Relaxed crystal structures

Ba3NF3 (P21/m), relaxed in r2SCANh:
{"group": "P2_1/m", "cell": {"a": 7.589, "b": 4.046, "c": 10.588, "beta": 102.14}, "sites": [["Ba", "2e", 0.0829, 0.25, 0.3679], ["Ba", "2e", 0.2247, 0.25, 0.9241], ["Ba", "2e", 0.5935, 0.25, 0.3455], ["N", "2e", 0.1676, 0.25, 0.6566], ["F", "2e", 0.0105, 0.25, 0.1081], ["F", "2e", 0.5542, 0.25, 0.0978], ["F", "2e", 0.6478, 0.25, 0.6056]]}

Ba24AgN8F23 (Cm), relaxed in r2SCANh:
{"group": "Cm", "cell": {"a": 15.334, "b": 16.297, "c": 10.517, "beta": 101.91}, "sites": [["Ba", "2a", 0.0407, 0, 0.3666], ["Ba", "2a", 0.5415, 0, 0.3679], ["Ba", "4b", 0.0384, 0.2506, 0.3608], ["Ba", "4b", 0.9558, 0.1235, 0.631], ["Ba", "4b", 0.4631, 0.132, 0.6311], ["Ba", "2a", 0.1123, 0, 0.9215], ["Ba", "2a", 0.6097, 0, 0.9217], ["Ba", "4b", 0.1131, 0.2495, 0.929], ["Ba", "4b", 0.8858, 0.1245, 0.0724], ["Ba", "4b", 0.3849, 0.1233, 0.0648], ["Ba", "2a", 0.3007, 0, 0.3478], ["Ba", "2a", 0.7973, 0, 0.3453], ["Ba", "4b", 0.2967, 0.2493, 0.3445], ["Ba", "4b", 0.7031, 0.1231, 0.6537], ["Ba", "4b", 0.1947, 0.1317, 0.6498], ["N", "2a", 0.0763, 0, 0.6479], ["N", "2a", 0.5885, 0, 0.6519], ["N", "4b", 0.0834, 0.2506, 0.6587], ["N", "4b", 0.9155, 0.1261, 0.3451], ["N", "4b", 0.4161, 0.1246, 0.3507], ["F", "2a", 0.0015, 0, 0.1045], ["F", "2a", 0.5022, 0, 0.108], ["F", "4b", -0.0004, 0.25, 0.1053], ["F", "4b", 0.9951, 0.1249, 0.892], ["F", "4b", 0.5036, 0.1294, 0.8991], ["F", "2a", 0.2761, 0, 0.103], ["F", "2a", 0.777, 0, 0.0973], ["F", "4b", 0.2797, 0.2493, 0.0961], ["F", "4b", 0.722, 0.1249, 0.9025], ["F", "4b", 0.2162, 0.127, 0.9033], ["Ag", "2a", 0.3531, 0, 0.7807], ["F", "2a", 0.8238, 0, 0.6077], ["F", "4b", 0.3224, 0.2497, 0.6053], ["F", "4b", 0.6753, 0.1258, 0.3917], ["F", "4b", 0.1752, 0.1242, 0.3906]]}

NaBa24N8F23 (Cm), relaxed in r2SCANh:
{"group": "Cm", "cell": {"a": 15.45, "b": 16.257, "c": 10.602, "beta": 102.63}, "sites": [["Ba", "2a", 0.0407, 0, 0.3666], ["Ba", "2a", 0.5365, 0, 0.3433], ["Ba", "4b", 0.0371, 0.2476, 0.3552], ["Ba", "4b", 0.9566, 0.1246, 0.6279], ["Ba", "4b", 0.4632, 0.1288, 0.6152], ["Ba", "2a", 0.1079, 0, 0.9247], ["Ba", "2a", 0.6273, 0, 0.9075], ["Ba", "4b", 0.1068, 0.2551, 0.917], ["Ba", "4b", 0.8863, 0.1258, 0.0672], ["Ba", "4b", 0.3719, 0.1274, 0.0724], ["Ba", "2a", 0.2984, 0, 0.3507], ["Ba", "2a", 0.7991, 0, 0.3391], ["Ba", "4b", 0.2944, 0.252, 0.342], ["Ba", "4b", 0.7017, 0.1259, 0.6401], ["Ba", "4b", 0.1963, 0.1266, 0.6534], ["N", "2a", 0.0744, 0, 0.6385], ["N", "2a", 0.5903, 0, 0.6524], ["N", "4b", 0.0814, 0.2522, 0.6543], ["N", "4b", 0.9145, 0.1278, 0.3391], ["N", "4b", 0.4129, 0.1234, 0.3342], ["F", "2a", 0, 0, 0.1018], ["F", "2a", 0.4796, 0, 0.0841], ["F", "4b", 0.9951, 0.2539, 0.0978], ["F", "4b", 0.9932, 0.1265, 0.8878], ["F", "4b", 0.5026, 0.115, 0.8837], ["F", "2a", 0.2644, 0, 0.1041], ["F", "2a", 0.7816, 0, 0.0906], ["F", "4b", 0.2699, 0.2557, 0.0947], ["F", "4b", 0.7294, 0.127, 0.8891], ["F", "4b", 0.2063, 0.1286, 0.9047], ["Na", "2a", 0.4172, 0, 0.8487], ["F", "2a", 0.8231, 0, 0.5976], ["F", "4b", 0.322, 0.25, 0.5981], ["F", "4b", 0.672, 0.1235, 0.3794], ["F", "4b", 0.1729, 0.1257, 0.3907]]}

Ba24RhN7F24 (Cm), relaxed in r2SCANh:
{"group": "Cm", "cell": {"a": 15.247, "b": 16.332, "c": 10.606, "beta": 101.89}, "sites": [["Ba", "2a", 0.039, 0, 0.35], ["Ba", "2a", 0.5396, 0, 0.3526], ["Ba", "4b", 0.0389, 0.249, 0.3546], ["Ba", "4b", 0.9553, 0.1341, 0.6239], ["Ba", "4b", 0.4581, 0.1225, 0.62], ["Ba", "2a", 0.1129, 0, 0.9319], ["Ba", "2a", 0.61, 0, 0.9157], ["Ba", "4b", 0.1102, 0.2512, 0.9149], ["Ba", "4b", 0.8837, 0.1254, 0.0644], ["Ba", "4b", 0.3849, 0.1246, 0.0663], ["Ba", "2a", 0.2956, 0, 0.3418], ["Ba", "2a", 0.8007, 0, 0.3409], ["Ba", "4b", 0.2947, 0.2503, 0.3318], ["Ba", "4b", 0.7003, 0.1214, 0.6424], ["Ba", "4b", 0.2069, 0.1369, 0.6469], ["Rh", "2a", 0.0758, 0, 0.6222], ["N", "2a", 0.5823, 0, 0.6453], ["N", "4b", 0.0834, 0.2509, 0.6482], ["N", "4b", 0.9132, 0.1281, 0.3254], ["N", "4b", 0.4151, 0.1243, 0.3335], ["F", "2a", -0.0007, 0, 0.093], ["F", "2a", 0.5013, 0, 0.0953], ["F", "4b", 0.0014, 0.2513, 0.0963], ["F", "4b", 0.9961, 0.1263, 0.885], ["F", "4b", 0.493, 0.1244, 0.8807], ["F", "2a", 0.2753, 0, 0.0928], ["F", "2a", 0.7736, 0, 0.0906], ["F", "4b", 0.2747, 0.2496, 0.0847], ["F", "4b", 0.7192, 0.1238, 0.8906], ["F", "4b", 0.2192, 0.1251, 0.8948], ["F", "2a", 0.3299, 0, 0.599], ["F", "2a", 0.8183, 0, 0.5974], ["F", "4b", 0.3223, 0.2511, 0.5917], ["F", "4b", 0.6746, 0.124, 0.3832], ["F", "4b", 0.1762, 0.129, 0.3827]]}

TlBa24N8F23 (Cm), relaxed in r2SCANh:
{"group": "Cm", "cell": {"a": 15.371, "b": 16.383, "c": 10.526, "beta": 101.86}, "sites": [["Ba", "2a", 0.0429, 0, 0.365], ["Ba", "2a", 0.5407, 0, 0.3666], ["Ba", "4b", 0.0393, 0.2509, 0.3579], ["Ba", "4b", 0.957, 0.1227, 0.6291], ["Ba", "4b", 0.4646, 0.1346, 0.6286], ["Ba", "2a", 0.112, 0, 0.9209], ["Ba", "2a", 0.6141, 0, 0.9239], ["Ba", "4b", 0.1136, 0.2503, 0.929], ["Ba", "4b", 0.887, 0.1249, 0.0704], ["Ba", "4b", 0.3849, 0.1235, 0.0668], ["Ba", "2a", 0.3018, 0, 0.3505], ["Ba", "2a", 0.7993, 0, 0.3443], ["Ba", "4b", 0.2981, 0.2497, 0.3444], ["Ba", "4b", 0.703, 0.1222, 0.6524], ["Ba", "4b", 0.1931, 0.1358, 0.6469], ["N", "2a", 0.0807, 0, 0.6513], ["N", "2a", 0.5867, 0, 0.6558], ["N", "4b", 0.0847, 0.2518, 0.6569], ["N", "4b", 0.9181, 0.1255, 0.3477], ["N", "4b", 0.4171, 0.1259, 0.3481], ["F", "2a", 0.0004, 0, 0.1035], ["F", "2a", 0.5029, 0, 0.1094], ["F", "4b", 0.9998, 0.25, 0.1031], ["F", "4b", 0.995, 0.1258, 0.8906], ["F", "4b", 0.5082, 0.1264, 0.8993], ["F", "2a", 0.2758, 0, 0.1048], ["F", "2a", 0.7804, 0, 0.0965], ["F", "4b", 0.2799, 0.2504, 0.096], ["F", "4b", 0.7248, 0.1253, 0.901], ["F", "4b", 0.2128, 0.1271, 0.9028], ["Tl", "2a", 0.3491, 0, 0.7782], ["F", "2a", 0.8251, 0, 0.6071], ["F", "4b", 0.3229, 0.2541, 0.6034], ["F", "4b", 0.6758, 0.1242, 0.3909], ["F", "4b", 0.1751, 0.1263, 0.3868]]}

Ba23SnN8F24 (Cm), relaxed in r2SCANh:
{"group": "Cm", "cell": {"a": 15.138, "b": 16.178, "c": 10.615, "beta": 103.2}, "sites": [["Sn", "2a", 0.021, 0, 0.4101], ["Ba", "2a", 0.5336, 0, 0.3697], ["Ba", "4b", 0.0474, 0.247, 0.3722], ["Ba", "4b", 0.9519, 0.1256, 0.6348], ["Ba", "4b", 0.4556, 0.1245, 0.6302], ["Ba", "2a", 0.1117, 0, 0.9173], ["Ba", "2a", 0.6141, 0, 0.9236], ["Ba", "4b", 0.1166, 0.2517, 0.9225], ["Ba", "4b", 0.8962, 0.1216, 0.0741], ["Ba", "4b", 0.389, 0.1249, 0.0779], ["Ba", "2a", 0.2734, 0, 0.3397], ["Ba", "2a", 0.7928, 0, 0.345], ["Ba", "4b", 0.3059, 0.2545, 0.3464], ["Ba", "4b", 0.7018, 0.1242, 0.6539], ["Ba", "4b", 0.1962, 0.1254, 0.6418], ["N", "2a", 0.0659, 0, 0.6433], ["N", "2a", 0.5818, 0, 0.662], ["N", "4b", 0.0844, 0.2512, 0.6545], ["N", "4b", 0.9256, 0.1083, 0.3719], ["N", "4b", 0.4176, 0.13, 0.342], ["F", "2a", -0.0009, 0, 0.0678], ["F", "2a", 0.5069, 0, 0.1104], ["F", "4b", 0.0071, 0.249, 0.1119], ["F", "4b", 0.9983, 0.1305, 0.8935], ["F", "4b", 0.4974, 0.1256, 0.8928], ["F", "2a", 0.2741, 0, 0.097], ["F", "2a", 0.7836, 0, 0.0993], ["F", "4b", 0.2835, 0.254, 0.0983], ["F", "4b", 0.7308, 0.1233, 0.9026], ["F", "4b", 0.223, 0.1241, 0.894], ["F", "2a", 0.3195, 0, 0.5984], ["F", "2a", 0.8189, 0, 0.6058], ["F", "4b", 0.3213, 0.2483, 0.6088], ["F", "4b", 0.6749, 0.1267, 0.3943], ["F", "4b", 0.1963, 0.1468, 0.3948]]}

LiBa24N8F23 (Cm), relaxed in r2SCANh:
{"group": "Cm", "cell": {"a": 15.572, "b": 16.172, "c": 10.588, "beta": 102.99}, "sites": [["Ba", "2a", 0.039, 0, 0.35], ["Ba", "2a", 0.5323, 0, 0.3222], ["Ba", "4b", 0.0331, 0.2494, 0.3373], ["Ba", "4b", 0.9554, 0.126, 0.6093], ["Ba", "4b", 0.4614, 0.1238, 0.6018], ["Ba", "2a", 0.1033, 0, 0.9068], ["Ba", "2a", 0.641, 0, 0.8778], ["Ba", "4b", 0.1041, 0.2588, 0.8983], ["Ba", "4b", 0.8869, 0.1276, 0.0488], ["Ba", "4b", 0.3626, 0.1267, 0.0518], ["Ba", "2a", 0.295, 0, 0.3343], ["Ba", "2a", 0.7979, 0, 0.3184], ["Ba", "4b", 0.2926, 0.2509, 0.325], ["Ba", "4b", 0.6999, 0.128, 0.6126], ["Ba", "4b", 0.195, 0.1259, 0.6396], ["N", "2a", 0.0753, 0, 0.6233], ["N", "2a", 0.594, 0, 0.6239], ["N", "4b", 0.0777, 0.2543, 0.6371], ["N", "4b", 0.9135, 0.1283, 0.3226], ["N", "4b", 0.4082, 0.122, 0.3175], ["F", "2a", -0.0019, 0, 0.084], ["F", "2a", 0.4682, 0, 0.0611], ["F", "4b", -0.0098, 0.259, 0.0769], ["F", "4b", 0.9923, 0.1291, 0.8708], ["F", "4b", 0.509, 0.1004, 0.8682], ["F", "2a", 0.2566, 0, 0.0874], ["F", "2a", 0.7859, 0, 0.0697], ["F", "4b", 0.2655, 0.2579, 0.0769], ["F", "4b", 0.7353, 0.1306, 0.8634], ["F", "4b", 0.2002, 0.1301, 0.8889], ["Li", "2a", 0.4476, 0, 0.8767], ["F", "2a", 0.823, 0, 0.5771], ["F", "4b", 0.3223, 0.2482, 0.5815], ["F", "4b", 0.6691, 0.124, 0.3533], ["F", "4b", 0.1696, 0.1276, 0.376]]}

LiBa24N8F23 (Cm), relaxed in r2SCANh:
{"group": "Cm", "cell": {"a": 15.27, "b": 16.163, "c": 10.704, "beta": 103.69}, "sites": [["Ba", "2a", 0.0415, 0, 0.3679], ["Ba", "2a", 0.5432, 0, 0.3684], ["Ba", "4b", 0.0388, 0.2493, 0.3541], ["Ba", "4b", 0.9583, 0.1241, 0.6216], ["Ba", "4b", 0.4607, 0.1299, 0.6115], ["Ba", "2a", 0.1051, 0, 0.9254], ["Ba", "2a", 0.6221, 0, 0.9066], ["Ba", "4b", 0.1007, 0.2576, 0.9156], ["Ba", "4b", 0.8851, 0.1266, 0.0683], ["Ba", "4b", 0.3682, 0.1235, 0.0739], ["Ba", "2a", 0.2972, 0, 0.3577], ["Ba", "2a", 0.7924, 0, 0.3319], ["Ba", "4b", 0.2926, 0.2523, 0.3399], ["Ba", "4b", 0.707, 0.1273, 0.6494], ["Ba", "4b", 0.2036, 0.1246, 0.6657], ["N", "2a", 0.0813, 0, 0.6408], ["N", "2a", 0.5908, 0, 0.6446], ["N", "4b", 0.0836, 0.2516, 0.6586], ["N", "4b", 0.9148, 0.1284, 0.3392], ["N", "4b", 0.4128, 0.1235, 0.3384], ["F", "2a", 0.0016, 0, 0.1041], ["Li", "2a", 0.4032, 0, 0.8164], ["F", "4b", 0.9923, 0.2571, 0.0938], ["F", "4b", 0.9866, 0.1273, 0.883], ["F", "4b", 0.4738, 0.0976, 0.8636], ["F", "2a", 0.2562, 0, 0.1144], ["F", "2a", 0.7833, 0, 0.0861], ["F", "4b", 0.2685, 0.2537, 0.0944], ["F", "4b", 0.7239, 0.1272, 0.8945], ["F", "4b", 0.2007, 0.1322, 0.9105], ["F", "2a", 0.3428, 0, 0.6359], ["F", "2a", 0.8241, 0, 0.5929], ["F", "4b", 0.324, 0.2476, 0.5996], ["F", "4b", 0.6768, 0.1267, 0.3958], ["F", "4b", 0.1761, 0.1252, 0.403]]}

Ba18AgN6F17 (P1), relaxed in r2SCANh:
{"group": "P1", "cell": {"a": 8.703, "b": 12.252, "c": 10.499, "alpha": 89.99, "beta": 100.43, "gamma": 117.95}, "sites": [["Ba", "1a", 0.08, 0.0267, 0.365], ["Ba", "1a", 0.0766, 0.3611, 0.3671], ["Ba", "1a", 0.074, 0.6913, 0.3612], ["Ba", "1a", 0.9236, 0.4845, 0.6325], ["Ba", "1a", 0.92, 0.1298, 0.6318], ["Ba", "1a", 0.91, 0.8045, 0.6322], ["Ba", "1a", 0.2307, 0.0751, 0.925], ["Ba", "1a", 0.2123, 0.4072, 0.9245], ["Ba", "1a", 0.2239, 0.7429, 0.9304], ["Ba", "1a", 0.7633, 0.4211, 0.0652], ["Ba", "1a", 0.7711, 0.0921, 0.0652], ["Ba", "1a", 0.769, 0.7574, 0.0724], ["Ba", "1a", 0.5983, 0.2001, 0.3484], ["Ba", "1a", 0.5902, 0.5305, 0.3454], ["Ba", "1a", 0.5947, 0.8665, 0.3465], ["Ba", "1a", 0.3907, 0.3086, 0.6523], ["Ba", "1a", 0.3869, 0.9547, 0.6497], ["Ba", "1a", 0.4035, 0.6351, 0.6552], ["N", "1a", 0.1556, 0.0498, 0.6493], ["N", "1a", 0.1709, 0.3955, 0.6543], ["N", "1a", 0.1643, 0.7217, 0.6598], ["N", "1a", 0.8279, 0.4429, 0.3503], ["N", "1a", 0.8296, 0.1127, 0.3548], ["N", "1a", 0.8311, 0.7761, 0.3477], ["F", "1a", -0.0022, -0.0008, 0.1061], ["F", "1a", -0.0016, 0.3347, 0.1082], ["F", "1a", -0.0046, 0.666, 0.1061], ["F", "1a", 0.0008, 0.5097, 0.8998], ["F", "1a", 0.0096, 0.1628, 0.8999], ["F", "1a", 0.9907, 0.8312, 0.894], ["F", "1a", 0.5528, 0.1836, 0.1034], ["F", "1a", 0.5545, 0.5198, 0.0973], ["F", "1a", 0.5588, 0.8548, 0.0987], ["F", "1a", 0.4261, 0.3151, 0.9051], ["F", "1a", 0.4362, 0.9734, 0.9038], ["F", "1a", 0.4403, 0.6484, 0.9042], ["Ag", "1a", 0.7035, 0.2351, 0.7824], ["F", "1a", 0.6421, 0.5494, 0.6076], ["F", "1a", 0.6449, 0.8816, 0.6078], ["F", "1a", 0.3495, 0.2822, 0.393], ["F", "1a", 0.3479, 0.619, 0.3927], ["F", "1a", 0.3476, 0.9498, 0.3897]]}

Ba24SbN7F24 (Cm), relaxed in r2SCANh:
{"group": "Cm", "cell": {"a": 15.333, "b": 16.472, "c": 10.709, "beta": 100.89}, "sites": [["Ba", "2a", 0.0338, 0, 0.3135], ["Ba", "2a", 0.537, 0, 0.338], ["Ba", "4b", 0.0324, 0.2438, 0.3423], ["Ba", "4b", 0.9486, 0.1511, 0.6433], ["Ba", "4b", 0.4559, 0.1187, 0.6101], ["Ba", "2a", 0.1164, 0, 0.9322], ["Ba", "2a", 0.607, 0, 0.9099], ["Ba", "4b", 0.1108, 0.2545, 0.9114], ["Ba", "4b", 0.8776, 0.1254, 0.0494], ["Ba", "4b", 0.3832, 0.1246, 0.0612], ["Ba", "2a", 0.2941, 0, 0.3395], ["Ba", "2a", 0.8079, 0, 0.3394], ["Ba", "4b", 0.2915, 0.2526, 0.3173], ["Ba", "4b", 0.6921, 0.1181, 0.626], ["Ba", "4b", 0.2076, 0.148, 0.6408], ["Sb", "2a", 0.0711, 0, 0.6167], ["N", "2a", 0.5746, 0, 0.6277], ["N", "4b", 0.0788, 0.2521, 0.6478], ["N", "4b", 0.9093, 0.1281, 0.2932], ["N", "4b", 0.4126, 0.1243, 0.3249], ["F", "2a", 0.9901, 0, 0.0676], ["F", "2a", 0.4979, 0, 0.0844], ["F", "4b", -0.0008, 0.254, 0.0878], ["F", "4b", 1.0017, 0.13, 0.8862], ["F", "4b", 0.4915, 0.1232, 0.871], ["F", "2a", 0.2737, 0, 0.0909], ["F", "2a", 0.7653, 0, 0.0844], ["F", "4b", 0.2715, 0.2493, 0.0725], ["F", "4b", 0.7149, 0.1211, 0.8742], ["F", "4b", 0.2191, 0.1266, 0.886], ["F", "2a", 0.3308, 0, 0.5922], ["F", "2a", 0.8067, 0, 0.5895], ["F", "4b", 0.313, 0.2549, 0.5689], ["F", "4b", 0.6723, 0.1231, 0.3719], ["F", "4b", 0.1742, 0.1334, 0.3692]]}

Ba24N7HF24 (Cm), relaxed in r2SCANh:
{"group": "Cm", "cell": {"a": 15.156, "b": 16.216, "c": 10.672, "beta": 102.18}, "sites": [["Ba", "2a", 0.0428, 0, 0.3385], ["Ba", "2a", 0.539, 0, 0.35], ["Ba", "4b", 0.0423, 0.2449, 0.3457], ["Ba", "4b", 0.956, 0.1334, 0.6128], ["Ba", "4b", 0.4589, 0.1232, 0.6135], ["Ba", "2a", 0.1129, 0, 0.9673], ["Ba", "2a", 0.6059, 0, 0.9119], ["Ba", "4b", 0.1066, 0.2469, 0.9225], ["Ba", "4b", 0.8792, 0.1263, 0.0535], ["Ba", "4b", 0.3818, 0.124, 0.0634], ["Ba", "2a", 0.2909, 0, 0.3383], ["Ba", "2a", 0.7991, 0, 0.3385], ["Ba", "4b", 0.2939, 0.2443, 0.3319], ["Ba", "4b", 0.7005, 0.1221, 0.6435], ["Ba", "4b", 0.2125, 0.1378, 0.6599], ["H", "2a", 0.0866, 0, 0.6345], ["N", "2a", 0.5836, 0, 0.6459], ["N", "4b", 0.0873, 0.2446, 0.651], ["N", "4b", 0.9198, 0.125, 0.35], ["N", "4b", 0.4175, 0.127, 0.3407], ["F", "2a", -0.0213, 0, 0.0898], ["F", "2a", 0.5018, 0, 0.095], ["F", "4b", -0.0102, 0.2526, 0.0873], ["F", "4b", 0.9886, 0.1198, 0.875], ["F", "4b", 0.4883, 0.1257, 0.8763], ["F", "2a", 0.2854, 0, 0.092], ["F", "2a", 0.7711, 0, 0.089], ["F", "4b", 0.2769, 0.2522, 0.0838], ["F", "4b", 0.7161, 0.1254, 0.8899], ["F", "4b", 0.2147, 0.1186, 0.8968], ["F", "2a", 0.3251, 0, 0.603], ["F", "2a", 0.8267, 0, 0.5993], ["F", "4b", 0.3257, 0.2517, 0.6004], ["F", "4b", 0.6759, 0.1245, 0.3883], ["F", "4b", 0.1814, 0.1218, 0.4207]]}

Ba24AgN8F23 (P1), relaxed in r2SCANh:
{"group": "P1", "cell": {"a": 11.119, "b": 11.054, "c": 10.758, "alpha": 98.6, "beta": 98.64, "gamma": 93.59}, "sites": [["Ba", "1a", 0.0415, 0.0415, 0.3679], ["Ba", "1a", 0.5451, 0.537, 0.3631], ["Ba", "1a", 0.7917, 0.2897, 0.3687], ["Ba", "1a", 0.291, 0.7914, 0.3568], ["Ba", "1a", 0.8339, 0.083, 0.6295], ["Ba", "1a", 0.0857, 0.8321, 0.6284], ["Ba", "1a", 0.3323, 0.5825, 0.6052], ["Ba", "1a", 0.5825, 0.3345, 0.6336], ["Ba", "1a", 0.1129, 0.1072, 0.9191], ["Ba", "1a", 0.623, 0.6115, 0.9194], ["Ba", "1a", 0.8636, 0.3576, 0.9244], ["Ba", "1a", 0.3652, 0.8629, 0.9155], ["Ba", "1a", 0.7648, 0.0125, 0.0752], ["Ba", "1a", 0.0158, 0.761, 0.0734], ["Ba", "1a", 0.2538, 0.5016, 0.0873], ["Ba", "1a", 0.5133, 0.2656, 0.0703], ["Ba", "1a", 0.2968, 0.2854, 0.3349], ["Ba", "1a", 0.7964, 0.7963, 0.3407], ["Ba", "1a", 0.0421, 0.5449, 0.344], ["Ba", "1a", 0.5488, 0.0466, 0.3401], ["Ba", "1a", 0.5804, 0.8265, 0.6526], ["Ba", "1a", 0.8313, 0.5759, 0.6526], ["Ba", "1a", 0.0817, 0.3276, 0.6551], ["Ba", "1a", 0.3287, 0.0798, 0.6532], ["N", "1a", 0.0846, 0.0792, 0.6507], ["N", "1a", 0.5899, 0.5851, 0.6596], ["N", "1a", 0.8308, 0.3304, 0.6474], ["N", "1a", 0.3369, 0.8304, 0.6631], ["N", "1a", 0.7918, 0.0368, 0.3376], ["N", "1a", 0.0472, 0.7877, 0.3366], ["N", "1a", 0.2907, 0.538, 0.3426], ["N", "1a", 0.5395, 0.2911, 0.3327], ["F", "1a", 0.0089, 0.0043, 0.1074], ["F", "1a", 0.5117, 0.5191, 0.1145], ["F", "1a", 0.7584, 0.2552, 0.1084], ["F", "1a", 0.2614, 0.744, 0.0969], ["F", "1a", 0.8685, 0.1132, 0.8864], ["F", "1a", 0.1216, 0.8636, 0.8869], ["Ag", "1a", 0.3625, 0.4177, 0.8315], ["F", "1a", 0.6326, 0.3695, 0.8929], ["F", "1a", 0.2742, 0.2653, 0.0927], ["F", "1a", 0.7824, 0.7761, 0.0953], ["F", "1a", 0.0206, 0.5227, 0.0996], ["F", "1a", 0.5294, 0.0273, 0.0942], ["F", "1a", 0.5996, 0.8453, 0.8997], ["F", "1a", 0.8535, 0.5959, 0.8986], ["F", "1a", 0.0873, 0.3378, 0.9031], ["F", "1a", 0.3479, 0.0888, 0.8982], ["F", "1a", 0.3182, 0.3047, 0.5736], ["F", "1a", 0.8258, 0.8214, 0.5972], ["F", "1a", 0.0753, 0.5718, 0.5982], ["F", "1a", 0.5742, 0.0725, 0.5975], ["F", "1a", 0.5524, 0.8006, 0.395], ["F", "1a", 0.8022, 0.5502, 0.3946], ["F", "1a", 0.0496, 0.2994, 0.3942], ["F", "1a", 0.3032, 0.044, 0.3918]]}

Ba24N8BrF23 (P1), relaxed in r2SCANh:
{"group": "P1", "cell": {"a": 11.111, "b": 11.047, "c": 10.775, "alpha": 98.47, "beta": 98.7, "gamma": 93.55}, "sites": [["Ba", "1a", 0.0415, 0.0415, 0.3679], ["Ba", "1a", 0.546, 0.5375, 0.3647], ["Ba", "1a", 0.7919, 0.2907, 0.3704], ["Ba", "1a", 0.2919, 0.7911, 0.357], ["Ba", "1a", 0.8344, 0.0842, 0.6307], ["Ba", "1a", 0.0867, 0.8324, 0.6302], ["Ba", "1a", 0.3349, 0.5816, 0.607], ["Ba", "1a", 0.5811, 0.3355, 0.6365], ["Ba", "1a", 0.1138, 0.1078, 0.9188], ["Ba", "1a", 0.6229, 0.611, 0.9194], ["Ba", "1a", 0.8655, 0.3577, 0.9259], ["Ba", "1a", 0.3665, 0.8675, 0.9174], ["Ba", "1a", 0.7654, 0.0133, 0.0766], ["Ba", "1a", 0.0157, 0.7616, 0.0752], ["Ba", "1a", 0.2531, 0.5027, 0.0909], ["Ba", "1a", 0.5144, 0.2688, 0.0694], ["Ba", "1a", 0.2974, 0.2845, 0.3334], ["Ba", "1a", 0.7962, 0.7966, 0.3417], ["Ba", "1a", 0.0432, 0.5457, 0.3473], ["Ba", "1a", 0.5497, 0.0483, 0.3408], ["Ba", "1a", 0.582, 0.827, 0.6543], ["Ba", "1a", 0.8325, 0.5752, 0.6541], ["Ba", "1a", 0.0853, 0.3267, 0.6554], ["Ba", "1a", 0.3293, 0.0794, 0.652], ["N", "1a", 0.0863, 0.0799, 0.6543], ["N", "1a", 0.5913, 0.5864, 0.6609], ["N", "1a", 0.8304, 0.3303, 0.647], ["N", "1a", 0.338, 0.8303, 0.6669], ["N", "1a", 0.7926, 0.0366, 0.3377], ["N", "1a", 0.048, 0.7885, 0.3369], ["N", "1a", 0.2907, 0.5391, 0.3447], ["N", "1a", 0.5397, 0.2925, 0.3332], ["F", "1a", 0.0099, 0.005, 0.1087], ["F", "1a", 0.5127, 0.5226, 0.1172], ["F", "1a", 0.7593, 0.256, 0.1097], ["F", "1a", 0.2627, 0.744, 0.0964], ["F", "1a", 0.8694, 0.1134, 0.8872], ["F", "1a", 0.1223, 0.8643, 0.8882], ["Br", "1a", 0.3605, 0.427, 0.8392], ["F", "1a", 0.6359, 0.3693, 0.8941], ["F", "1a", 0.2755, 0.2663, 0.0917], ["F", "1a", 0.7821, 0.7758, 0.0961], ["F", "1a", 0.0207, 0.5226, 0.1027], ["F", "1a", 0.5302, 0.0307, 0.0948], ["F", "1a", 0.5998, 0.8455, 0.9014], ["F", "1a", 0.8537, 0.5959, 0.9001], ["F", "1a", 0.0887, 0.3394, 0.9031], ["F", "1a", 0.3506, 0.0935, 0.8969], ["F", "1a", 0.3172, 0.3003, 0.5693], ["F", "1a", 0.8269, 0.8218, 0.5978], ["F", "1a", 0.0782, 0.572, 0.6022], ["F", "1a", 0.5747, 0.0737, 0.5982], ["F", "1a", 0.5527, 0.8021, 0.3971], ["F", "1a", 0.8031, 0.5508, 0.3967], ["F", "1a", 0.0496, 0.2996, 0.3955], ["F", "1a", 0.3038, 0.043, 0.391]]}

Ba23HfN8F24 (Cm), relaxed in r2SCANh:
{"group": "Cm", "cell": {"a": 15.306, "b": 16.017, "c": 10.556, "beta": 102.12}, "sites": [["Hf", "2a", 0.0065, 0, 0.3822], ["Ba", "2a", 0.5336, 0, 0.3708], ["Ba", "4b", 0.0471, 0.2394, 0.3656], ["Ba", "4b", 0.957, 0.1193, 0.6413], ["Ba", "4b", 0.4575, 0.1284, 0.6296], ["Ba", "2a", 0.1249, 0, 0.9784], ["Ba", "2a", 0.6097, 0, 0.9213], ["Ba", "4b", 0.1139, 0.2493, 0.9284], ["Ba", "4b", 0.8842, 0.1169, 0.0457], ["Ba", "4b", 0.3908, 0.1266, 0.0805], ["Ba", "2a", 0.2813, 0, 0.3546], ["Ba", "2a", 0.7804, 0, 0.3373], ["Ba", "4b", 0.3079, 0.2556, 0.3474], ["Ba", "4b", 0.7017, 0.1222, 0.6533], ["Ba", "4b", 0.1983, 0.1246, 0.6515], ["N", "2a", 0.071, 0, 0.5727], ["N", "2a", 0.5821, 0, 0.653], ["N", "4b", 0.0808, 0.2439, 0.6553], ["N", "4b", 0.9244, 0.1003, 0.3649], ["N", "4b", 0.42, 0.1331, 0.3456], ["F", "2a", 0.8666, 0, -0.1252], ["F", "2a", 0.5077, 0, 0.1105], ["F", "4b", -0.0014, 0.2442, 0.103], ["F", "4b", 1.0126, 0.1181, 0.9002], ["F", "4b", 0.4952, 0.1275, 0.8926], ["F", "2a", 0.2867, 0, 0.1125], ["F", "2a", 0.7701, 0, 0.0947], ["F", "4b", 0.2836, 0.2562, 0.0976], ["F", "4b", 0.7167, 0.1275, 0.8994], ["F", "4b", 0.2213, 0.1195, 0.9059], ["F", "2a", 0.3251, 0, 0.6116], ["F", "2a", 0.811, 0, 0.5868], ["F", "4b", 0.3283, 0.2567, 0.6122], ["F", "4b", 0.6731, 0.1309, 0.3907], ["F", "4b", 0.2016, 0.1469, 0.411]]}
